Relaxed structures: BaPtTeO6

Films of BaPtTeO6 with (11-20) faces were cut to different thicknesses. Each has the bulk's composition, and bare surfaces. Indices refer to the conventional cell of the ordered crystal (P312). The in-plane lattice was held at the bulk's, and all atoms relaxed.

BaPtTeO6 (P312), relaxed in r2SCAN+rVV10:
{"group": "P312", "cell": {"a": 5.241, "c": 5.791}, "sites": [["Ba", "1c", "1/3", "2/3", 0], ["O", "6l", 0.3235, 0.0339, 0.6878], ["Pt", "1f", "2/3", "1/3", 0.5], ["Te", "1b", 0, 0, 0.5]]}

The (11-20) surface of BaPtTeO6 (P312), 5.3 Å film, relaxed in HSE06:
18
Lattice="5.8211 0 0 0 9.067 0 0 0 17.6346" pbc="T T F"
O 3.571 8.91 6.403
O 3.937 6.191 6.618
O 4.063 2.58 6.76
Pt 2.829 1.42 7.314
Ba 5.687 4.564 7.44
Te 2.966 7.455 7.473
O 1.332 6.677 7.57
O 1.959 0.095 8.238
O 1.992 2.909 8.467
O 3.829 7.443 9.167
O 3.862 4.629 9.397
O 4.489 2.144 10.065
Ba 0.134 0.03 10.195
Te 2.855 2.922 10.162
Pt 2.992 5.953 10.321
O 1.758 7.114 10.875
O 1.885 1.658 11.016
O 2.25 4.376 11.232

The (11-20) surface of BaPtTeO6 (P312), 5.3 Å film, relaxed in PBEsol:
18
Lattice="5.7652 0 0 0 9.1073 0 0 0 17.6346" pbc="T T F"
O 3.703 8.993 6.461
O 3.96 6.197 6.571
O 4.068 2.673 6.748
Pt 2.935 1.432 7.405
O 1.288 6.712 7.412
Te 2.958 7.473 7.404
Ba 5.657 4.575 7.508
O 1.958 0.072 8.226
O 1.979 2.857 8.476
O 3.786 7.411 9.159
O 3.807 4.625 9.409
Ba 0.108 0.021 10.127
O 4.477 2.158 10.223
Te 2.808 2.919 10.23
Pt 2.83 5.986 10.23
O 1.697 7.227 10.886
O 1.805 1.643 11.064
O 2.062 4.439 11.174

The (11-20) surface of BaPtTeO6 (P312), 5.3 Å film, relaxed in r2SCAN:
18
Lattice="5.8313 0 0 0 9.1028 0 0 0 17.6346" pbc="T T F"
O 3.684 8.948 6.441
O 3.93 6.177 6.627
O 4.119 2.628 6.736
Pt 2.924 1.429 7.348
Ba 5.725 4.56 7.498
O 1.299 6.737 7.53
Te 2.968 7.477 7.451
O 1.974 0.096 8.218
O 2.025 2.91 8.458
O 3.806 7.461 9.176
O 3.858 4.647 9.417
Ba 0.106 0.009 10.136
O 4.532 2.186 10.104
Te 2.863 2.926 10.183
Pt 2.908 5.98 10.287
O 1.712 7.18 10.898
O 1.901 1.626 11.007
O 2.148 4.397 11.193

The (11-20) surface of BaPtTeO6 (P312), 5.3 Å film, relaxed in r2SCAN+rVV10:
18
Lattice="5.7914 0 0 0 9.0785 0 0 0 17.6346" pbc="T T F"
O 3.702 8.887 6.468
O 4.197 2.585 6.729
O 3.83 6.106 6.705
Pt 2.957 1.426 7.325
Te 2.912 7.459 7.489
Ba 5.708 4.543 7.567
O 1.216 6.78 7.59
O 1.955 0.135 8.192
O 2.072 2.933 8.408
O 3.72 7.472 9.226
O 3.836 4.675 9.442
O 4.576 2.241 10.045
Ba 0.084 0.004 10.068
Te 2.879 2.92 10.146
Pt 2.834 5.965 10.309
O 1.961 1.566 10.93
O 1.594 7.124 10.906
O 2.089 4.347 11.166

The (11-20) surface of BaPtTeO6 (P312), 7.9 Å film, relaxed in HSE06:
27
Lattice="5.8211 0 0 0 9.067 0 0 0 20.2637" pbc="T T F"
O 3.964 6.408 6.442
O 3.976 2.856 6.553
O 4.214 9.063 6.927
Ba 5.652 4.506 7.341
Pt 3.138 1.53 7.541
Te 3.206 7.565 7.606
O 1.968 8.924 8.083
O 1.997 6.208 8.34
O 1.943 2.91 8.479
O 3.964 1.649 9.296
O 4.121 7.344 9.256
O 4.055 4.491 9.517
Ba 0 0.025 10.132
Te 2.911 3.064 10.132
Pt 2.911 6.01 10.132
O 1.766 4.491 10.747
O 1.857 1.649 10.967
O 1.701 7.344 11.008
O 3.878 2.91 11.785
O 3.824 6.208 11.924
O 3.854 8.924 12.181
Pt 2.683 1.53 12.723
Te 2.615 7.565 12.657
Ba 0.17 4.506 12.922
O 1.608 9.063 13.337
O 1.845 2.856 13.71
O 1.857 6.408 13.822

The (11-20) surface of BaPtTeO6 (P312), 7.9 Å film, relaxed in PBEsol:
27
Lattice="5.7652 0 0 0 9.1073 0 0 0 20.2637" pbc="T T F"
O 3.844 2.889 6.473
O 4.086 6.4 6.5
O 4.138 0.033 6.803
Ba 5.591 4.478 7.377
Pt 3.102 1.538 7.506
Te 3.18 7.588 7.571
O 1.988 9.054 8.158
O 1.945 6.215 8.339
O 1.903 2.916 8.453
O 3.95 1.635 9.284
O 4.099 7.378 9.262
O 4.043 4.519 9.514
Ba 0 0.005 10.132
Te 2.883 3.066 10.132
Pt 2.883 6.04 10.132
O 1.722 4.519 10.75
O 1.816 1.635 10.979
O 1.667 7.378 11.002
O 3.862 2.916 11.811
O 3.82 6.215 11.925
O 3.777 9.054 12.106
Te 2.585 7.588 12.693
Pt 2.663 1.538 12.757
Ba 0.175 4.478 12.887
O 1.627 0.033 13.461
O 1.922 2.889 13.791
O 1.679 6.4 13.764

The (11-20) surface of BaPtTeO6 (P312), 7.9 Å film, relaxed in r2SCAN:
27
Lattice="5.8313 0 0 0 9.1028 0 0 0 20.2637" pbc="T T F"
O 3.921 2.883 6.484
O 4.041 6.415 6.467
O 4.217 0.008 6.873
Ba 5.678 4.498 7.36
Pt 3.146 1.543 7.514
Te 3.221 7.593 7.589
O 2.007 8.992 8.13
O 1.988 6.23 8.327
O 1.937 2.928 8.471
O 3.976 1.647 9.298
O 4.143 7.367 9.252
O 4.074 4.503 9.513
Ba 0 0.021 10.132
Te 2.916 3.069 10.132
Pt 2.916 6.032 10.132
O 1.758 4.503 10.751
O 1.855 1.647 10.966
O 1.689 7.367 11.012
O 3.895 2.928 11.793
O 3.844 6.23 11.937
O 3.824 8.992 12.134
Pt 2.685 1.543 12.749
Te 2.61 7.593 12.674
Ba 0.153 4.498 12.904
O 1.614 0.008 13.391
O 1.911 2.883 13.779
O 1.79 6.415 13.797

The (11-20) surface of BaPtTeO6 (P312), 7.9 Å film, relaxed in r2SCAN+rVV10:
27
Lattice="5.7914 0 0 0 9.0785 0 0 0 20.2637" pbc="T T F"
O 3.871 2.885 6.477
O 4.016 6.392 6.471
O 4.193 0.011 6.875
Ba 5.651 4.483 7.369
Pt 3.116 1.544 7.514
Te 3.199 7.572 7.592
O 1.988 8.97 8.142
O 1.963 6.21 8.332
O 1.908 2.922 8.477
O 3.95 1.639 9.296
O 4.123 7.342 9.252
O 4.054 4.489 9.511
Ba 0 0.024 10.132
Te 2.896 3.058 10.132
Pt 2.896 6.014 10.132
O 1.737 4.489 10.753
O 1.842 1.639 10.968
O 1.668 7.342 11.012
O 3.883 2.922 11.787
O 3.828 6.21 11.932
O 3.803 8.97 12.122
Pt 2.675 1.544 12.749
Te 2.593 7.572 12.672
Ba 0.14 4.483 12.894
O 1.599 0.011 13.388
O 1.92 2.885 13.787
O 1.775 6.392 13.792

The (11-20) surface of BaPtTeO6 (P312), 10.5 Å film, relaxed in HSE06:
36
Lattice="5.8211 0 0 0 9.067 0 0 0 22.8927" pbc="T T F"
O 3.954 6.246 6.503
O 3.982 2.642 6.689
O 4.388 8.939 7.231
Ba 5.613 4.237 7.434
O 1.882 8.878 7.438
Te 3.207 7.465 7.587
Pt 3.143 1.309 7.764
O 1.847 6.353 8.415
O 1.86 2.681 8.569
O 4.292 2.146 9.125
O 3.856 4.678 9.43
O 3.912 7.496 9.36
Ba 0.136 0.119 9.821
Te 2.926 3.143 10.114
Pt 2.77 6.118 10.203
O 1.717 4.499 10.792
O 2.07 1.638 10.973
O 1.77 7.551 11.197
O 4.051 3.017 11.696
O 3.751 6.172 11.919
O 4.104 9.032 12.101
Pt 3.051 1.584 12.689
Te 2.895 7.676 12.779
Ba 5.685 4.652 13.072
O 1.965 0.144 13.463
O 1.909 2.963 13.533
O 1.529 6.68 13.768
O 3.961 7.215 14.324
O 3.974 1.82 14.477
Pt 2.678 5.843 15.129
Te 2.614 2.931 15.306
O 3.939 4.345 15.455
Ba 0.208 8.77 15.459
O 1.433 4.405 15.661
O 1.839 7.175 16.203
O 1.867 1.713 16.39

The (11-20) surface of BaPtTeO6 (P312), 10.5 Å film, relaxed in PBEsol:
36
Lattice="5.7652 0 0 0 9.1073 0 0 0 22.8927" pbc="T T F"
O 4.095 6.21 6.56
O 3.823 2.725 6.731
O 4.28 9.021 7.118
Ba 5.564 4.214 7.487
Te 3.156 7.45 7.509
O 1.779 9.035 7.524
Pt 3.056 1.308 7.742
O 1.767 6.327 8.39
O 1.765 2.649 8.601
O 4.261 2.149 9.111
O 3.847 7.551 9.317
O 3.81 4.698 9.404
Ba 0.114 0.129 9.838
Te 2.884 3.147 10.131
Pt 2.721 6.147 10.168
O 1.666 4.543 10.808
O 2.023 1.637 11.027
O 1.717 7.58 11.168
O 4.048 3.027 11.725
O 3.742 6.19 11.865
O 4.099 9.097 12.085
Pt 3.044 1.593 12.724
Te 2.881 7.701 12.761
Ba 5.651 4.683 13.055
O 1.955 0.144 13.489
O 1.918 2.997 13.576
O 1.504 6.703 13.782
O 4 7.202 14.292
O 3.998 1.773 14.502
Pt 2.709 5.862 15.15
Te 2.609 2.897 15.384
O 3.987 4.481 15.369
Ba 0.201 8.767 15.406
O 1.485 4.467 15.774
O 1.942 7.279 16.161
O 1.671 1.656 16.333

The (11-20) surface of BaPtTeO6 (P312), 10.5 Å film, relaxed in r2SCAN:
36
Lattice="5.8313 0 0 0 9.1028 0 0 0 22.8927" pbc="T T F"
O 3.999 6.241 6.514
O 3.946 2.676 6.694
O 4.376 8.976 7.184
Ba 5.633 4.235 7.448
O 1.858 8.943 7.441
Te 3.2 7.48 7.557
Pt 3.128 1.305 7.753
O 1.81 6.378 8.391
O 1.832 2.671 8.58
O 4.301 2.16 9.123
O 3.896 7.54 9.346
O 3.842 4.7 9.408
Ba 0.136 0.128 9.804
Te 2.925 3.154 10.116
Pt 2.75 6.145 10.191
O 1.695 4.514 10.797
O 2.075 1.637 10.989
O 1.756 7.594 11.196
O 4.075 3.042 11.697
O 3.756 6.188 11.904
O 4.136 9.065 12.096
Pt 3.081 1.594 12.702
Te 2.907 7.706 12.776
Ba 5.695 4.679 13.089
O 1.989 0.149 13.485
O 1.935 2.988 13.547
O 1.53 6.711 13.77
O 4 7.223 14.313
O 4.021 1.826 14.502
Pt 2.703 5.856 15.14
Te 2.631 2.928 15.336
Ba 0.198 8.787 15.445
O 3.973 4.391 15.451
O 1.455 4.425 15.708
O 1.885 7.228 16.199
O 1.833 1.69 16.379

The (11-20) surface of BaPtTeO6 (P312), 10.5 Å film, relaxed in r2SCAN+rVV10:
36
Lattice="5.7914 0 0 0 9.0785 0 0 0 22.8927" pbc="T T F"
O 3.97 6.21 6.532
O 3.906 2.675 6.708
O 4.349 8.949 7.195
O 1.831 8.921 7.441
Ba 5.609 4.227 7.473
Te 3.168 7.456 7.562
Pt 3.1 1.298 7.766
O 1.77 6.363 8.398
O 1.802 2.658 8.593
O 4.277 2.159 9.129
O 3.806 4.694 9.406
O 3.855 7.526 9.354
Ba 0.131 0.131 9.807
Te 2.901 3.146 10.121
Pt 2.714 6.131 10.194
O 1.665 4.498 10.803
O 2.064 1.626 10.996
O 1.728 7.579 11.202
O 4.064 3.04 11.691
O 3.728 6.165 11.897
O 4.127 9.037 12.089
Pt 3.078 1.591 12.699
Te 2.89 7.685 12.771
Ba 5.66 4.67 13.086
O 1.985 0.154 13.487
O 1.936 2.987 13.539
O 1.514 6.698 13.764
O 3.989 7.197 14.299
O 4.021 1.824 14.495
Pt 2.691 5.837 15.127
Te 2.623 2.917 15.33
Ba 0.182 8.766 15.42
O 3.961 4.382 15.451
O 1.442 4.41 15.698
O 1.886 7.215 16.185
O 1.821 1.67 16.361
